Relaxed structures: amorphous SiO2/HfO2 with an oxide layer of 50% W and 50% Yb

Each slab has the added oxide between SiO2 below and HfO2 above. Learned potentials melted, quenched and relaxed it. DFT then relaxed only its middle, for up to 12 steps.

A slab (Hf24O114Si24W4Yb4), relaxed in r2SCAN:
170
Lattice="10.5 0 0 0 10.5 0 0 0 30" pbc="T T F"
O 7.79 6.24 5.301
O 10.41 6.859 5.291
O 4.939 6.402 5.353
O 6.233 4.165 5.526
O 9.533 4.225 5.631
O 2.525 7.428 5.676
O 0.733 9.463 5.662
O 2.498 0.951 5.841
O 10.414 1.648 5.948
O 7.831 2.153 5.923
Si 6.339 5.727 5.856
Si 9.263 5.832 5.884
Si 0.988 7.881 6.011
O 5.089 1.95 6.085
Si 1.001 0.464 6.289
Si 6.422 2.822 6.394
Si 9.294 2.764 6.357
Si 3.802 6.824 6.468
Si 3.625 1.691 6.753
O 2.949 3.075 7.239
O 4.55 7.909 7.433
O 3.467 5.588 7.501
O 6.349 5.993 7.463
O 9.305 6.053 7.508
O 0.857 7.606 7.614
O 0.977 0.293 7.895
O 1.061 4.887 7.851
O 7.126 8.416 7.938
O 3.947 0.714 7.986
O 9.174 3.035 7.981
O 6.599 3.22 7.981
Si 2.572 4.368 8.114
Si 0.24 6.236 8.244
Si 5.906 7.375 8.168
O 9.079 9.995 8.626
O 6.504 0.295 8.731
Si 7.905 3.385 8.958
Si 7.565 9.588 8.957
Si 4.922 0.406 9.247
Si 0.154 10.309 9.211
O 7.916 4.915 9.453
O 2.889 3.979 9.61
O 10.257 6.159 9.829
O 5.835 7.147 9.787
O 1.269 9.231 9.804
O 4.137 9.57 9.831
O 7.994 2.433 10.232
O 4.979 1.555 10.418
O 0.034 0.824 10.49
Si 8.861 5.631 10.542
O 7.376 9.143 10.499
Si 2.713 9.231 10.588
Si 6.718 7.746 11.047
Si 2.539 3.909 11.17
O 8.084 6.824 11.296
O 1.338 2.855 11.441
O 2.797 7.817 11.371
O 1.99 5.336 11.589
O 8.932 4.459 11.707
O 2.68 10.43 11.687
Si 5.065 2.319 11.849
Si 8.151 2.987 11.756
Si 0.285 1.683 11.851
O 3.956 3.522 11.878
O 6.576 2.842 12.256
Si 1.965 6.784 12.306
O 9.315 2.082 12.426
O 5.918 7.907 12.4
O 0.5 7.212 12.728
O 4.453 1.313 13.003
O 1.027 1.05 13.199
W 2.812 0.532 13.478
O 2.85 6.387 13.694
Yb 9.364 6.593 13.911
O 7.562 5.287 13.989
O 2.887 9.402 14.154
O 8.279 8.348 14.288
Yb 6.191 8.376 14.4
O 6.209 0.051 14.597
O 0.392 5.072 14.607
O 8.853 0.332 15.006
O 7.504 2.784 15.138
W 2.04 5.447 15.085
O 2.946 1.169 15.259
W 6.554 4.843 15.415
O 5.166 3.728 15.474
O 2.732 3.893 15.477
W 7.283 1.084 15.629
O 5.675 6.45 15.619
O 9.9 7.211 15.954
Hf 8.972 9.091 16.101
O 0.762 9.346 16.387
Hf 2.644 9.938 16.392
O 2.117 6.518 16.517
O 7.103 8.455 16.52
O 4.137 8.677 16.484
O 7.544 4.863 16.912
O 5.882 1.358 16.993
Yb 3.885 2.692 17.033
O 8.115 0.281 17.253
Hf 0.611 7.568 17.519
Hf 5.598 7.92 17.575
O 2.869 0.709 17.889
O 2.465 3.562 18.327
O 9.438 8.35 18.335
O 5.38 3.441 18.642
Hf 6.734 0.606 18.757
O 5.845 6.306 18.793
O 1.799 8.834 18.762
O 5.723 9.435 18.77
Hf 7.215 4.475 18.872
O 0.991 6.154 18.997
O 8.108 2.735 19.089
O 8.804 5.63 19.343
Hf 2.021 0.31 19.722
O 0.647 1.786 19.981
Si 10.243 5.77 19.996
O 8.294 10.445 19.969
Hf 1.909 3.439 20.121
O 3.262 1.839 20.34
Hf 8.951 8.588 20.263
O 6.247 1.449 20.508
Hf 4.969 2.917 20.515
O 3.659 7.043 20.544
Yb 9.125 1.8 20.621
Hf 1.938 7.897 20.581
O 7.126 7.856 20.696
O 0.139 4.425 20.84
Hf 5.578 6.669 20.761
O 6.503 4.69 20.864
O 10.381 7.107 20.929
O 3.055 9.642 20.935
O 0.189 9.689 20.914
O 3.515 4.365 20.997
O 1.73 3.131 22.576
O 5.228 3.13 22.576
O 8.729 3.13 22.577
O 1.727 8.38 22.578
O 5.23 8.38 22.579
O 8.729 8.38 22.579
O 1.73 0.405 22.772
O 5.232 0.405 22.772
O 8.729 0.404 22.777
O 1.733 5.656 22.769
O 5.229 5.655 22.773
O 8.73 5.653 22.776
Hf 3.48 4.541 23.061
Hf 6.979 4.542 23.061
Hf 10.481 4.542 23.06
Hf 3.48 9.792 23.061
Hf 6.979 9.791 23.066
Hf 10.48 9.791 23.064
Hf 1.731 1.878 24.159
Hf 5.231 1.876 24.16
Hf 8.73 1.876 24.161
Hf 1.731 7.125 24.16
Hf 5.229 7.126 24.162
Hf 8.731 7.126 24.162
O 3.48 3.169 24.532
O 6.976 3.168 24.532
O 10.481 3.168 24.53
O 3.476 8.419 24.531
O 6.979 8.418 24.537
O 10.48 8.416 24.534
O 3.481 0.729 24.586
O 6.979 0.729 24.591
O 10.481 0.728 24.587
O 3.481 5.978 24.588
O 6.978 5.979 24.586
O 10.483 5.976 24.585

A slab (Hf24O114Si24W4Yb4), relaxed in r2SCAN:
170
Lattice="10.5 0 0 0 10.5 0 0 0 30" pbc="T T F"
O 8.519 3.264 5.431
O 7.074 5.351 5.36
O 4.987 6.878 5.52
O 9.658 9.838 5.552
O 0.181 1.954 5.7
O 0.359 4.674 5.712
O 10.15 7.222 5.723
O 5.812 2.971 5.798
O 3.707 4.437 5.835
O 2.232 6.563 5.79
O 7.643 7.976 5.801
Si 7.146 3.866 6.029
Si 6.57 6.749 6.011
Si 9.993 3.36 6.123
Si 3.713 6.039 6.183
Si 9.18 8.419 6.228
Si 0.732 6.16 6.292
Si 0.029 0.477 6.351
O 3.584 1.677 6.443
Si 4.358 3.107 6.532
O 1.559 10.446 6.56
Si 2.772 0.63 7.402
O 6.54 6.491 7.599
O 9.819 3.483 7.734
O 7.267 3.893 7.653
O 9.779 0.637 7.796
O 3.912 6.239 7.787
O 9.44 8.628 7.847
O 0.684 6.24 7.922
O 3.672 9.899 8.003
O 4.418 3.445 8.102
O 2.139 1.494 8.63
Si 8.556 4.02 8.608
Si 5.299 6.483 8.611
O 8.817 5.601 8.931
Si 9.726 9.904 8.872
O 5.195 8.029 9.107
Si 10.354 6.072 9.337
Si 3.998 9.075 9.346
Si 4.53 3.913 9.631
O 5.619 5.178 9.585
O 0.674 10.066 9.623
O 8.275 3.151 9.91
O 2.656 8.36 9.879
Si 1.285 1.054 9.953
O 8.611 9.92 10.027
O 0.144 7.464 10.167
O 3.318 4.796 10.263
O 0.013 1.907 10.443
O 4.66 2.495 10.498
O 0.282 4.964 10.488
O 4.535 10.16 10.468
Si 1.53 7.88 10.943
O 2.422 1.089 11.094
Si 9.116 2.46 11.091
Si 4.051 1.117 11.162
O 4.6 7.102 11.445
Si 3.592 5.877 11.489
Si 8.248 10.223 11.597
O 8.146 1.339 11.71
O 2.108 6.544 11.688
Si 0.282 4.538 12.074
O 1.358 8.954 12.142
O 7.016 9.388 12.098
O 9.518 3.531 12.224
O 1.624 3.686 12.446
Yb 5.114 8.827 12.503
O 9.523 9.924 12.604
O 4.46 0.78 12.67
O 3.967 4.861 12.718
O 0.129 5.628 13.289
Si 2.818 4.042 13.47
W 0.414 9.502 13.733
O 5.116 7.131 14.105
O 1.695 0.154 14.166
O 0.393 7.805 14.335
O 3.865 9.275 14.314
O 3.344 2.838 14.388
Hf 3.832 0.859 14.661
O 2.261 5.032 14.668
O 6.591 5.123 14.79
W 0.583 5.91 15.16
O 5.613 0.877 15.257
O 9.923 10.095 15.313
W 4.148 7.784 15.429
O 10.067 4.505 15.488
O 2.354 7.558 15.811
Yb 2.946 3.697 16.544
W 6.332 5.096 16.475
O 10.086 6.971 16.529
Si 9.121 0.049 16.634
O 3.172 1.264 16.598
O 8.706 1.663 16.577
O 5.035 8.776 16.587
O 5.398 3.496 16.682
O 4.536 6.071 16.7
O 1.051 2.616 16.86
O 1.536 5.502 16.871
O 7.716 9.844 16.878
Yb 6.481 1.505 16.993
O 8.036 4.542 17.047
O 7.088 6.936 17.006
Hf 9.743 3.286 17.283
Hf 1.411 7.463 17.734
Hf 1.692 0.843 17.837
O 10.117 10.332 17.957
Hf 8.814 6.521 18.056
Hf 6.426 8.656 18.092
O 2.177 9.348 18.08
O 5.869 0.066 18.469
O 3.31 4.116 18.617
O 9.869 4.887 18.693
O 6.161 5.221 18.722
O 10.019 2.321 19.023
Hf 4.263 5.97 18.963
O 10.372 7.652 18.982
O 7.034 2.404 19.165
O 2.527 6.95 19.238
O 4.955 7.852 19.203
O 8.035 8.075 19.163
O 2.416 1.566 19.435
Hf 9.712 9.403 19.826
Yb 3.048 8.987 20.121
Hf 6.351 3.955 20.205
Hf 6.23 0.825 20.266
Hf 9.957 3.728 20.327
Hf 3.067 3.169 20.377
O 4.947 2.46 20.576
O 0.988 9.77 20.623
O 8.099 10.383 20.629
O 4.522 4.96 20.716
O 1.289 4.215 20.761
O 8.168 4.575 20.768
O 4.647 10.201 20.788
O 2.894 1.188 22.359
O 6.399 1.184 22.358
O 9.897 1.187 22.362
O 2.894 6.438 22.36
O 6.399 6.435 22.355
O 9.9 6.436 22.356
O 6.397 3.907 22.549
O 2.897 3.909 22.555
O 9.898 3.908 22.557
O 2.896 9.16 22.557
O 6.398 9.156 22.552
O 9.896 9.159 22.552
Hf 1.148 5.024 22.844
Hf 4.647 5.023 22.84
Hf 8.148 5.022 22.838
Hf 1.145 10.274 22.844
Hf 4.648 10.272 22.841
Hf 8.148 10.274 22.842
Hf 2.897 2.436 23.944
Hf 6.397 2.437 23.941
Hf 9.897 2.436 23.948
Hf 2.896 7.687 23.945
Hf 6.398 7.685 23.941
Hf 9.896 7.685 23.942
O 1.147 1.142 24.319
O 4.647 1.14 24.313
O 8.148 1.141 24.318
O 1.145 6.391 24.318
O 4.649 6.389 24.314
O 8.148 6.391 24.311
O 1.148 3.584 24.371
O 4.648 3.582 24.367
O 8.143 3.584 24.369
O 1.144 8.834 24.369
O 4.648 8.831 24.368
O 8.146 8.833 24.369

A slab (Hf24O114Si24W4Yb4), relaxed in r2SCAN:
170
Lattice="10.5 0 0 0 10.5 0 0 0 30" pbc="T T F"
O 1.726 0.815 5.34
O 8.563 4.352 5.394
O 4.494 1.259 5.539
O 8.873 7.211 5.473
O 9.904 9.843 5.461
O 7.326 1.817 5.664
O 9.898 2.016 5.698
O 2.766 3.223 5.721
O 5.592 3.574 5.945
Si 0.227 0.651 6.002
Si 2.967 1.622 6.032
Si 8.208 5.837 6.05
O 6.58 5.995 6.002
Si 8.563 2.838 6.079
Si 5.797 2.002 6.207
O 1.761 5.754 6.226
Si 9.53 8.482 6.289
Si 2.728 4.519 6.675
Si 5.654 4.928 6.811
O 0.451 7.987 6.843
O 4.114 5.325 6.936
Si 1.43 6.865 7.377
O 8.553 8.902 7.502
O 0.432 0.506 7.618
O 2.876 1.287 7.626
O 8.64 5.703 7.62
O 8.455 3.114 7.693
O 5.712 1.647 7.778
O 2.737 7.598 8.007
O 2.188 3.916 8.09
O 6.353 4.644 8.257
Si 7.969 4.474 8.467
Si 1.719 0.686 8.601
O 0.811 6.047 8.629
O 6.681 10.021 8.92
Si 8.082 9.222 9
Si 5.994 0.959 9.171
O 2.237 9.799 9.203
Si 1.843 4.942 9.332
Si 2.857 8.342 9.459
O 3.373 5.332 9.782
O 9.148 10.128 9.848
O 1.396 1.62 9.872
O 4.582 1.069 9.993
O 8.36 4.581 10.008
O 7.775 7.908 9.959
O 7.016 1.853 10.078
O 4.339 8.268 10.182
O 1.138 4.44 10.671
O 5.919 5.128 10.789
O 2.147 7.732 10.837
Si 4.336 5.018 11.045
Si 7.416 4.836 11.298
Si 4.266 1.814 11.405
O 4.141 3.425 11.445
Si 1.336 1.3 11.465
Si 9.392 10.149 11.467
Si 3.626 7.767 11.64
Si 7.779 7.82 11.61
Si 7.187 1.859 11.685
O 0.434 10.498 11.777
O 2.891 1.183 11.989
O 9.132 8.657 12.034
O 8.307 0.76 12.116
O 7.417 3.404 12.108
O 4.008 6.227 12.097
O 7.823 6.223 12.095
O 0.499 2.475 12.16
Si 0.695 4.092 12.181
O 5.658 1.347 12.278
O 6.589 8.569 12.364
O 9.897 4.83 12.684
O 3.852 8.816 12.821
O 1.917 4.217 13.305
Yb 5.521 9.782 13.558
Yb 8.934 5.474 14.448
O 7.62 3.806 14.702
O 3.046 2.12 14.834
O 8.579 7.652 14.848
O 6.199 1.054 15.017
W 1.644 3.374 14.997
O 0.347 2.171 15.187
O 0.289 4.827 15.294
O 4.486 9.308 15.642
W 6.982 2.539 15.816
O 5.764 6.768 15.806
Hf 3.565 0.664 16.147
O 0.556 7.754 16.054
O 2.977 6.529 16.235
W 9.376 7.998 16.436
O 1.848 10.479 16.375
W 4.385 7.575 16.453
O 2.246 3.868 16.615
O 5.713 3.305 16.668
O 9.014 9.792 16.833
O 8.976 6.196 16.933
Yb 0.103 0.946 16.957
O 8.401 2.29 16.954
Yb 0.883 5.678 17.163
O 3.988 1.464 17.816
O 4.538 7.601 18.266
O 9.634 7.999 18.52
O 1.416 1.647 18.57
O 1.681 7.34 18.6
O 9.722 4.423 18.686
O 7.191 7.97 18.81
O 7.077 0.921 18.877
O 9.571 0.939 18.859
O 7.199 4.465 18.861
O 1.839 4.647 18.897
O 4.315 4.558 18.853
Hf 3.09 2.849 18.954
Hf 8.399 2.712 19.145
Hf 8.435 6.166 19.09
Hf 8.389 9.727 19.115
Hf 3.212 6.2 19.308
O 4.752 9.695 20.127
Hf 0.659 8.028 20.24
Hf 0.603 0.937 20.312
O 4.63 2.559 20.278
Hf 5.789 4.45 20.294
Hf 5.824 8.052 20.317
Hf 5.738 0.871 20.351
Hf 0.463 4.421 20.376
O 9.937 6.262 20.427
O 9.858 9.633 20.454
O 9.855 2.714 20.581
O 4.716 6.348 20.6
O 1.81 9.741 20.712
O 1.955 2.757 20.761
O 7.139 2.755 20.772
O 7.211 6.191 20.751
O 7.207 9.693 20.809
O 1.964 6.278 20.87
O 0.772 0.982 22.419
O 6.021 0.983 22.425
O 0.775 4.482 22.418
O 6.025 4.482 22.424
O 0.773 7.983 22.419
O 6.022 7.985 22.424
O 3.3 0.983 22.619
O 8.549 0.984 22.622
O 3.304 4.483 22.618
O 8.552 4.484 22.621
O 3.301 7.983 22.618
O 8.55 7.986 22.622
Hf 2.189 2.733 22.902
Hf 7.439 2.734 22.91
Hf 2.191 6.231 22.903
Hf 7.44 6.234 22.908
Hf 2.188 9.733 22.903
Hf 7.437 9.734 22.911
Hf 4.772 0.982 24.009
Hf 10.026 0.983 24.006
Hf 4.775 4.482 24.008
Hf 10.027 4.483 24.006
Hf 4.773 7.982 24.008
Hf 10.026 7.983 24.006
O 0.821 2.734 24.374
O 3.628 2.734 24.431
O 6.069 2.732 24.381
O 8.88 2.734 24.434
O 0.821 6.231 24.373
O 3.629 6.233 24.432
O 6.07 6.232 24.378
O 8.882 6.236 24.433
O 0.821 9.733 24.377
O 3.628 9.733 24.43
O 6.069 9.733 24.383
O 8.881 9.735 24.435

A slab (Hf24O114Si24W4Yb4), relaxed in r2SCAN:
170
Lattice="10.5 0 0 0 10.5 0 0 0 30" pbc="T T F"
O 9.453 1.031 5.34
O 0.976 9.902 5.332
O 2.692 1.472 5.353
O 9.105 8.671 5.539
O 3.424 9.337 5.525
O 3.265 4.152 5.575
O 4.354 6.725 5.598
O 8.498 3.562 5.722
Si 9.963 10.041 5.852
Si 2.359 10.477 5.947
O 0.69 3.065 5.971
O 5.934 4.643 6.01
Si 9.647 2.476 6.135
Si 2.338 2.895 6.103
O 8.193 6.123 6.066
Si 4.397 5.188 6.213
Si 4.208 8.184 6.345
Si 7.524 4.675 6.45
O 5.645 8.907 6.624
Si 8.807 7.499 6.672
O 10.143 7.243 7.535
O 9.979 10.101 7.474
O 2.252 0.192 7.579
O 9.347 2.107 7.698
O 2.799 2.696 7.659
O 3.351 7.867 7.699
O 7.481 0.161 7.826
O 3.961 5.355 7.782
O 7.769 8.031 7.779
Si 6.704 9.219 7.809
O 7.533 4.379 8.037
Si 9.003 0.622 8.255
Si 2.952 1.328 8.524
Si 3.072 6.487 8.534
O 1.5 6.109 8.667
O 4.458 0.77 8.788
Si 0.433 7.294 8.958
O 5.915 9.159 9.228
Si 7.461 4.537 9.624
O 1.415 8.414 9.64
O 2 1.49 9.837
O 9.207 0.642 9.883
O 8.858 3.77 9.962
O 3.588 6.838 10.008
Si 4.887 10.168 9.953
O 9.869 7.103 10.134
O 6.068 4 10.206
O 7.59 5.998 10.318
O 3.591 9.431 10.536
O 3.736 3.113 10.646
Si 2.704 8.082 10.632
O 1.049 3.869 10.685
Si 2.199 2.712 10.878
Si 9.966 3.861 11.123
Si 8.855 6.492 11.197
O 5.568 0.296 11.273
Si 5.051 3.695 11.445
Si 9.365 0.962 11.479
O 9.7 2.497 11.924
O 9.623 5.233 11.933
O 0.148 0.199 12.134
O 2.398 7.581 12.112
O 7.949 0.663 12.217
O 5.954 2.611 12.296
O 8.344 7.548 12.308
Si 6.39 1.075 12.403
O 1.985 2.232 12.416
O 4.432 4.738 12.475
Si 1.384 0.823 13.034
O 2.562 10.323 13.294
Yb 2.818 5.117 13.716
O 6.226 8.573 13.784
Yb 2.937 8.392 13.924
O 6.053 0.715 13.996
W 7.893 7.752 14.132
O 0.692 1.385 14.431
O 1.405 6.543 14.435
O 9.685 8.004 14.6
O 7.494 6.194 14.678
O 4.108 6.513 14.723
W 6.021 9.933 15.327
Si 0.538 7.503 15.435
O 1.583 8.787 15.531
O 4.345 9.229 15.509
O 3.109 4.346 15.713
O 7.587 9.036 15.702
O 8.979 1.78 16.053
W 0.179 1.63 16.171
O 2.814 1.343 16.43
W 4.145 5.929 16.475
O 5.95 0.272 16.908
O 0.082 7 16.855
O 0.782 3.173 16.985
Yb 2.751 9.762 16.998
O 5.641 6.782 17.067
O 0.516 0.184 17.201
O 2.962 6.915 17.268
Hf 2.943 3.003 17.381
O 4.618 4.391 17.642
O 4.394 1.994 18.735
O 2.076 4.738 18.749
O 4.431 9.08 18.662
Yb 0.308 7.218 18.899
O 6.968 9.008 18.941
O 1.818 9.126 18.872
O 9.761 1.891 18.974
O 1.844 1.963 18.991
O 6.939 1.974 18.964
O 9.777 5.264 18.952
O 9.72 9.061 18.983
Hf 5.742 0.217 19.119
O 6.781 5.428 19.061
Hf 5.856 7.343 19.061
Hf 5.78 3.617 19.221
Hf 0.344 3.618 19.283
Hf 0.341 0.164 19.356
O 4.188 6.966 20.126
Hf 8.35 5.418 20.447
Hf 3.11 8.877 20.353
Hf 3.138 1.896 20.501
Hf 8.325 1.914 20.492
O 4.22 3.79 20.509
Hf 2.901 5.377 20.466
Hf 8.351 8.926 20.474
O 4.237 0.175 20.566
O 9.358 7.154 20.601
O 9.444 0.2 20.84
O 9.424 3.639 20.782
O 1.749 7.128 20.788
O 1.724 0.181 20.918
O 6.901 0.207 20.864
O 6.92 3.635 20.93
O 6.864 7.258 20.881
O 1.631 3.669 20.967
O 2.833 1.924 22.562
O 8.084 1.923 22.564
O 2.833 5.418 22.56
O 8.082 5.42 22.565
O 2.831 8.923 22.557
O 8.08 8.921 22.563
O 0.305 1.927 22.758
O 5.555 1.919 22.752
O 0.303 5.422 22.756
O 5.554 5.416 22.757
O 0.303 8.923 22.758
O 5.553 8.917 22.754
Hf 1.419 0.174 23.044
Hf 6.67 0.169 23.044
Hf 1.422 3.674 23.046
Hf 6.672 3.668 23.045
Hf 1.417 7.172 23.041
Hf 6.668 7.168 23.045
Hf 4.087 1.917 24.145
Hf 9.335 1.923 24.149
Hf 4.084 5.415 24.146
Hf 9.335 5.42 24.149
Hf 4.081 8.917 24.143
Hf 9.332 8.921 24.148
O 2.789 0.169 24.517
O 8.038 0.171 24.52
O 2.792 3.672 24.521
O 8.041 3.671 24.521
O 2.787 7.173 24.513
O 8.037 7.174 24.52
O 5.231 0.168 24.567
O 10.48 0.173 24.569
O 5.234 3.664 24.57
O 10.483 3.674 24.575
O 5.228 7.166 24.569
O 10.479 7.17 24.57

A slab (Hf24O114Si24W4Yb4), relaxed in r2SCAN:
170
Lattice="10.5 0 0 0 10.5 0 0 0 30" pbc="T T F"
O 9.097 1.572 5.22
O 8.231 4.339 5.308
O 7.171 6.848 5.31
O 8.261 9.441 5.365
O 0.413 10.182 5.609
Si 9.341 0.075 5.871
Si 8.939 3.014 6.011
O 5.529 4.785 5.98
Si 7.1 5.345 5.99
Si 7.196 8.347 5.997
O 5.653 8.899 6.015
O 3.192 10.084 5.961
O 5.599 0.946 6.194
O 2.897 3.779 6.433
O 10.487 3.394 6.522
Si 4.717 10.113 6.58
Si 1.708 10.411 6.592
O 1.726 1.472 7.031
O 7.702 2.66 7.035
Si 4.393 4.19 7.038
Si 1.526 3.075 7.096
Si 6.295 1.896 7.332
O 9.164 0.213 7.488
O 7.541 5.536 7.55
O 7.702 8.119 7.527
O 5.116 2.912 7.734
O 1.435 9.415 7.849
O 4.487 10.1 8.19
O 4.138 5.215 8.271
O 6.744 0.899 8.524
Si 7.386 6.855 8.493
O 1.603 3.578 8.63
Si 8.28 0.438 8.809
O 5.848 6.997 8.992
Si 1.447 9.136 9.453
Si 5.018 5.718 9.557
O 8.11 9.615 9.727
O 8.893 1.586 9.759
O 8.321 6.79 9.798
O 0.783 7.698 9.808
Si 4.273 9.993 9.796
O 2.976 9.041 9.982
Si 1.321 3.832 10.166
O 6.026 4.574 10.176
O 0.654 10.334 10.211
O 0.318 5.106 10.341
O 5.562 9.373 10.522
O 3.918 0.87 10.627
O 0.853 2.456 10.798
O 4.157 6.319 10.795
O 2.705 4.25 10.873
Si 0.527 6.598 10.963
Si 7.076 9.622 10.996
Si 8.44 1.658 11.337
Si 0.66 0.97 11.387
Si 8.237 6.979 11.424
O 7.987 3.187 11.525
Si 6.826 4.311 11.594
O 7.229 0.602 11.664
Si 3.095 5.553 11.738
O 9.782 6.975 11.912
O 7.522 8.349 11.878
O 7.46 5.724 12.044
O 1.787 6.491 12.021
O 9.732 1.098 12.148
Si 3.473 0.972 12.208
O 1.897 0.615 12.362
O 5.854 3.825 12.749
O 3.722 2.407 12.845
O 4.312 10.367 13.085
O 3.613 5.061 13.171
Si 4.45 3.68 13.518
O 9.69 9.391 14.295
O 1.032 3.722 14.427
O 6.001 8.67 14.619
O 2.903 8.573 14.714
W 4.431 9.507 14.752
O 9.234 5.11 15.013
Yb 1.075 5.746 14.951
O 4.641 3.576 15.074
O 9.622 1.944 15.444
O 4.38 0.417 15.888
O 2.947 5.997 15.949
O 8.357 7.374 15.897
W 9.564 8.818 15.899
W 0.493 2.946 15.996
O 0.61 7.656 16.075
O 1.917 1.885 16.25
W 8.139 5.184 16.422
O 6.361 5.943 16.413
O 4.579 8.409 16.631
O 7.862 9.695 16.585
O 7.752 3.475 16.718
Yb 4.503 4.746 16.706
Hf 6.57 8.092 16.747
O 0.729 4.726 16.792
Hf 2.674 7.824 16.833
O 10.301 10.104 17.037
Yb 8.624 1.19 17.321
Hf 3.258 1.052 17.528
O 2.318 9.644 17.671
O 10.235 2.551 17.825
O 4.247 2.917 17.79
O 9.1 5.777 17.8
O 2.539 6.886 18.572
O 6.484 7.887 18.667
Hf 0.508 5.855 18.835
O 7.116 1.229 18.852
Hf 0.656 9.793 18.968
O 4.381 0.674 19.113
O 1.788 1.201 19.066
O 0.296 7.876 19.14
O 1.714 4.244 19.199
O 6.545 4.191 19.157
Hf 5.583 2.461 19.323
O 9.526 0.298 19.457
Hf 0.346 2.825 19.74
O 9.786 4.755 19.972
Hf 5.905 7.837 20.541
Hf 7.893 4.329 20.647
O 4.29 6.451 20.586
Hf 2.72 7.735 20.566
Hf 7.986 0.804 20.66
Hf 3.075 0.86 20.698
O 9.148 2.533 20.745
O 4.138 2.621 20.719
Yb 3.189 4.564 20.721
O 4.236 9.051 20.657
O 1.669 9.654 20.845
O 6.741 2.483 21.142
O 1.594 6.113 21.086
O 6.901 9.593 21.123
O 1.621 2.398 21.221
O 6.924 6.078 21.159
O 2.788 0.801 22.778
O 8.04 0.809 22.785
O 2.791 4.305 22.779
O 8.041 4.299 22.785
O 2.79 7.803 22.783
O 8.04 7.803 22.784
O 0.261 0.803 22.974
O 5.513 0.805 22.974
O 0.263 4.305 22.976
O 5.513 4.302 22.978
O 0.261 7.804 22.977
O 5.514 7.803 22.979
Hf 1.377 2.554 23.26
Hf 6.63 2.553 23.27
Hf 1.378 6.054 23.266
Hf 6.627 6.052 23.268
Hf 1.378 9.554 23.264
Hf 6.627 9.555 23.265
Hf 4.041 0.802 24.364
Hf 9.293 0.803 24.368
Hf 4.041 4.301 24.366
Hf 9.293 4.302 24.369
Hf 4.042 7.802 24.367
Hf 9.292 7.803 24.368
O 2.747 2.554 24.733
O 7.998 2.556 24.748
O 2.747 6.054 24.741
O 7.998 6.055 24.741
O 2.747 9.557 24.739
O 7.997 9.557 24.739
O 5.188 2.551 24.792
O 10.441 2.552 24.789
O 5.189 6.052 24.792
O 10.439 6.053 24.792
O 5.188 9.553 24.789
O 10.439 9.553 24.792
